Relaxed structures: Pnma GeSe(001) on P21/m Bi2In4S9(001)

1 cell of GeSe(001) on 1 of Bi2In4S9(001), with [010] along [010]; the film is strained by +3.7% and +2.0% in the plane and −3.8% along its normal. The learned potential PET-MAD placed the film on the substrate, for up to three pairs of terminations. DFT then relaxed up to 6 Å on each side of the interface, with the rest of the substrate held and the rest of the film rigid, and the same atoms of each slab alone.

The interface (8 Bi, 20 Ge, 16 In, 36 S and 20 Se atoms), relaxed in r2SCAN+rVV10:
100
Lattice="3.9248 0 0 0 11.127 0 0 0 69.12" pbc="T T F"
S 2.934 2.212 7.261
S 0.987 8.761 7.776
In 0.974 3.622 8.143
S 2.939 5.414 8.559
Bi 0.988 0.069 8.676
In 2.947 7.975 9.377
S 2.95 10.498 10.335
S 0.979 2.996 10.619
S 0.984 7.207 10.925
In 2.941 4.548 11.004
Bi 0.981 10.96 13.05
S 2.944 1.674 13.396
S 2.944 5.205 13.381
In 0.981 6.854 13.423
S 2.944 8.853 13.773
S 0.981 10.969 15.638
In 2.944 1.841 15.988
S 0.981 3.49 16.03
S 0.981 7.021 16.016
Bi 2.944 8.863 16.361
In 0.981 4.766 18.115
S 2.944 0.719 18.234
S 2.944 6.057 18.904
In 0.981 0.733 19.841
S 0.981 9.226 19.757
S 0.981 3.285 20.229
In 2.944 4.758 21.253
Bi 2.944 8.914 21.558
S 2.944 0.433 21.733
S 0.981 6.323 22.075
S 2.944 3.588 23.534
S 0.981 9.478 23.876
Bi 0.981 0.997 24.051
In 0.981 5.153 24.357
S 2.944 6.626 25.381
In 2.944 9.178 25.769
S 2.944 0.685 25.852
S 0.981 3.854 26.705
S 0.981 9.192 27.375
In 2.944 5.145 27.494
Bi 0.981 1.049 29.248
S 2.944 2.89 29.594
S 2.944 6.421 29.579
In 0.981 8.07 29.621
S 2.944 10.069 29.971
S 0.981 1.058 31.837
In 2.944 3.057 32.187
S 0.981 4.706 32.229
S 0.981 8.237 32.214
Bi 2.944 10.078 32.559
In 0.982 5.536 34.538
S 2.944 2.38 34.576
S 2.944 7.001 35.086
S 0.981 10.337 35.45
In 0.981 1.828 36.114
S 0.982 4.385 36.841
Bi 2.943 9.837 37.193
In 2.944 6.083 37.515
S 2.943 1.242 37.784
S 0.982 7.366 38.525
Ge 0.981 10.75 39.684
Se 0.981 1.868 40.758
Se 2.943 9.779 41.007
Ge 2.942 7.187 41.263
Ge 2.944 1.565 42.462
Se 2.943 4.066 42.882
Se 0.979 7.41 42.958
Ge 0.977 9.935 43.554
Ge 0.981 4.304 44.584
Se 0.984 1.82 45.194
Se 2.94 9.682 45.223
Ge 2.94 7.186 45.676
Ge 2.946 1.615 46.895
Se 2.941 4.116 47.4
Se 0.975 7.377 47.376
Ge 0.968 9.869 47.87
Ge 0.978 4.316 49.095
Se 0.984 1.82 49.59
Se 2.933 9.679 49.566
Ge 2.94 7.186 50.072
Ge 2.946 1.615 51.291
Se 2.941 4.116 51.796
Se 0.975 7.377 51.772
Ge 0.968 9.869 52.267
Ge 0.978 4.316 53.491
Se 0.984 1.82 53.986
Se 2.933 9.679 53.963
Ge 2.94 7.186 54.469
Ge 2.946 1.615 55.688
Se 2.941 4.116 56.192
Se 0.975 7.377 56.168
Ge 0.968 9.852 56.787
Ge 0.978 4.408 57.848
Se 0.983 1.878 58.446
Se 2.932 9.63 58.463
Ge 2.935 7.144 58.985
Ge 2.943 1.665 60.097
Se 2.942 4.211 60.501
Se 0.972 7.414 60.66
Ge 0.978 5.194 61.864

The strained slab of Pnma GeSe(001) alone (20 Ge and 20 Se atoms), relaxed in r2SCAN+rVV10:
40
Lattice="3.9248 0 0 0 11.127 0 0 0 35.84" pbc="T T F"
Ge 0.977 10.758 6.772
Se 0.977 1.859 7.958
Se 2.939 9.804 8.159
Ge 2.938 7.243 8.495
Ge 2.94 1.584 9.656
Se 2.941 4.08 10.117
Se 0.975 7.436 10.166
Ge 0.974 9.983 10.749
Ge 0.979 4.304 11.814
Se 0.982 1.823 12.421
Se 2.937 9.687 12.416
Ge 2.938 7.188 12.903
Ge 2.944 1.618 14.122
Se 2.938 4.119 14.627
Se 0.972 7.38 14.603
Ge 0.966 9.871 15.098
Ge 0.975 4.318 16.322
Se 0.982 1.823 16.817
Se 2.93 9.681 16.794
Ge 2.938 7.188 17.3
Ge 2.944 1.618 18.519
Se 2.938 4.119 19.023
Se 0.972 7.38 18.999
Ge 0.966 9.871 19.494
Ge 0.975 4.318 20.719
Se 0.982 1.823 21.214
Se 2.93 9.681 21.19
Ge 2.938 7.188 21.696
Ge 2.944 1.618 22.915
Se 2.938 4.119 23.42
Se 0.972 7.38 23.396
Ge 0.966 9.854 24.014
Ge 0.976 4.411 25.076
Se 0.981 1.881 25.673
Se 2.93 9.632 25.69
Ge 2.932 7.146 26.212
Ge 2.941 1.668 27.325
Se 2.94 4.213 27.729
Se 0.969 7.416 27.887
Ge 0.976 5.197 29.091

The interface (8 Bi, 20 Ge, 16 In, 36 S and 20 Se atoms), relaxed in r2SCAN+rVV10:
100
Lattice="3.9248 0 0 0 11.127 0 0 0 69.12" pbc="T T F"
S 2.253 0.038 7.371
In 1.527 2.415 7.817
S 3.44 3.932 7.793
In 0.333 10.594 9.02
S 0.827 8.088 9.129
S 0.979 1.736 10.162
In 3.086 3.481 10.638
Bi 2.799 7.756 10.972
S 2.897 10.298 11.204
S 1.104 5.033 11.329
S 2.944 2.372 12.945
S 0.981 8.262 13.288
Bi 0.981 10.908 13.463
In 0.981 3.938 13.768
S 2.944 5.41 14.792
In 2.944 7.962 15.18
S 2.944 10.596 15.264
S 0.981 2.639 16.117
S 0.981 7.976 16.787
In 2.944 3.929 16.906
Bi 0.981 10.96 18.66
S 2.944 1.674 19.005
S 2.944 5.205 18.991
In 0.981 6.854 19.033
S 2.944 8.853 19.382
S 0.981 10.969 21.248
In 2.944 1.841 21.598
S 0.981 3.49 21.64
S 0.981 7.021 21.625
Bi 2.944 8.863 21.971
In 0.981 4.766 23.725
S 2.944 0.719 23.844
S 2.944 6.057 24.514
S 0.981 9.226 25.367
In 0.981 0.733 25.451
S 0.981 3.285 25.838
In 2.944 4.758 26.863
Bi 2.944 8.914 27.168
S 2.944 0.433 27.343
S 0.981 6.323 27.685
S 2.944 3.588 29.144
S 0.981 9.478 29.486
Bi 0.981 0.997 29.661
In 0.981 5.153 29.967
S 2.944 6.626 30.991
In 2.944 9.178 31.379
S 2.944 0.685 31.462
S 0.981 3.854 32.315
S 0.981 9.192 32.985
In 2.944 5.145 33.104
Bi 0.986 1.049 34.857
S 2.955 2.834 35.217
S 2.962 6.425 35.185
In 1.003 8.069 35.219
S 2.944 10.044 35.584
S 0.96 1.036 37.494
S 0.999 4.648 37.672
S 0.938 8.262 37.823
In 2.938 3.083 37.876
Bi 2.872 10.171 38.165
Ge 2.138 6.314 38.957
Se 2.854 2.009 40.314
Se 0.646 6.215 40.893
Ge 0.727 8.679 41.261
Ge 0.874 2.878 41.8
Se 0.822 0.623 42.91
Se 2.708 8.591 42.918
Ge 2.641 6.043 43.342
Ge 2.775 0.548 44.606
Se 0.73 6.301 45.047
Se 2.75 3.03 45.073
Ge 0.781 8.792 45.555
Ge 0.787 3.235 46.774
Se 0.782 0.735 47.279
Se 2.74 8.601 47.255
Ge 2.734 6.109 47.749
Ge 2.743 0.535 48.974
Se 0.774 6.299 49.446
Se 2.75 3.03 49.469
Ge 0.781 8.792 49.951
Ge 0.787 3.235 51.17
Se 0.782 0.735 51.675
Se 2.74 8.601 51.651
Ge 2.734 6.109 52.146
Ge 2.743 0.535 53.37
Se 0.774 6.299 53.842
Se 2.75 3.03 53.866
Ge 0.781 8.792 54.348
Ge 0.787 3.235 55.567
Se 2.74 8.601 56.047
Se 0.782 0.735 56.072
Ge 2.734 6.126 56.666
Ge 2.744 0.442 57.727
Se 2.749 2.972 58.325
Se 0.773 6.348 58.342
Ge 0.776 8.834 58.864
Ge 0.784 3.185 59.976
Se 0.783 0.64 60.38
Se 2.737 8.564 60.539
Ge 2.744 10.783 61.743

The interface (8 Bi, 20 Ge, 16 In, 36 S and 20 Se atoms), relaxed in r2SCAN+rVV10:
100
Lattice="3.9248 0 0 0 11.127 0 0 0 72" pbc="T T F"
Bi 0.971 10.991 6.591
S 2.934 1.51 6.953
S 0.973 10.216 8.956
In 2.935 0.742 9.857
S 0.974 2.454 9.879
In 0.979 3.542 12.049
S 2.941 10.638 12.016
S 2.941 4.879 12.714
S 0.98 8.017 13.631
In 0.979 10.613 13.643
S 0.981 2.07 14.077
In 2.944 3.542 15.101
Bi 2.944 7.698 15.407
S 2.944 10.344 15.582
S 0.981 5.108 15.924
S 2.944 2.372 17.383
S 0.981 8.262 17.725
Bi 0.981 10.908 17.9
In 0.981 3.938 18.205
S 2.944 5.41 19.23
In 2.944 7.962 19.617
S 2.944 10.596 19.701
S 0.981 2.639 20.554
S 0.981 7.976 21.224
In 2.944 3.929 21.343
Bi 0.981 10.96 23.097
S 2.944 1.674 23.442
S 2.944 5.205 23.428
In 0.981 6.854 23.47
S 2.944 8.853 23.82
S 0.981 10.969 25.686
In 2.944 1.841 26.035
S 0.981 3.49 26.078
S 0.981 7.021 26.063
Bi 2.944 8.863 26.408
In 0.981 4.766 28.162
S 2.944 0.719 28.281
S 2.944 6.057 28.951
S 0.981 9.226 29.804
In 0.981 0.733 29.888
S 0.981 3.285 30.276
In 2.944 4.758 31.3
Bi 2.944 8.914 31.605
S 2.944 0.433 31.78
S 0.981 6.323 32.122
S 2.944 3.588 33.581
S 0.981 9.478 33.923
Bi 0.981 0.997 34.098
In 0.981 5.153 34.404
S 2.944 6.696 35.362
In 2.943 9.257 35.845
S 2.944 0.714 35.878
S 0.981 3.902 36.824
In 2.943 5.277 37.417
S 0.981 9.223 37.481
S 2.943 6.306 39.628
In 0.98 8.028 39.634
S 2.942 9.704 40.514
S 0.979 7.235 42.527
Bi 2.942 8.949 42.891
Ge 0.979 2.67 42.964
Se 0.98 0.403 44.253
Se 2.942 3.549 44.396
Ge 2.941 6.091 44.875
Ge 2.943 0.652 45.979
Se 2.945 9.257 46.452
Se 0.978 5.851 46.575
Ge 0.977 3.353 47.074
Ge 0.983 8.979 48.143
Se 0.985 0.324 48.738
Se 2.94 3.578 48.755
Ge 2.941 6.086 49.22
Ge 2.947 0.529 50.439
Se 0.976 5.895 50.919
Se 2.942 9.156 50.944
Ge 0.969 3.403 51.414
Ge 0.979 8.956 52.639
Se 0.985 0.324 53.134
Se 2.934 3.593 53.11
Ge 2.941 6.086 53.616
Ge 2.947 0.529 54.835
Se 0.976 5.895 55.316
Se 2.942 9.156 55.34
Ge 0.969 3.403 55.81
Ge 0.979 8.956 57.035
Se 0.985 0.324 57.53
Se 2.934 3.593 57.507
Ge 2.941 6.086 58.012
Ge 2.947 0.529 59.232
Se 0.976 5.895 59.712
Se 2.942 9.156 59.736
Ge 0.969 3.42 60.33
Ge 0.979 8.863 61.392
Se 0.984 0.267 61.989
Se 2.933 3.642 62.006
Ge 2.936 6.128 62.529
Ge 2.944 0.48 63.641
Se 2.943 9.061 64.045
Se 0.973 5.858 64.203
Ge 0.979 8.078 65.408
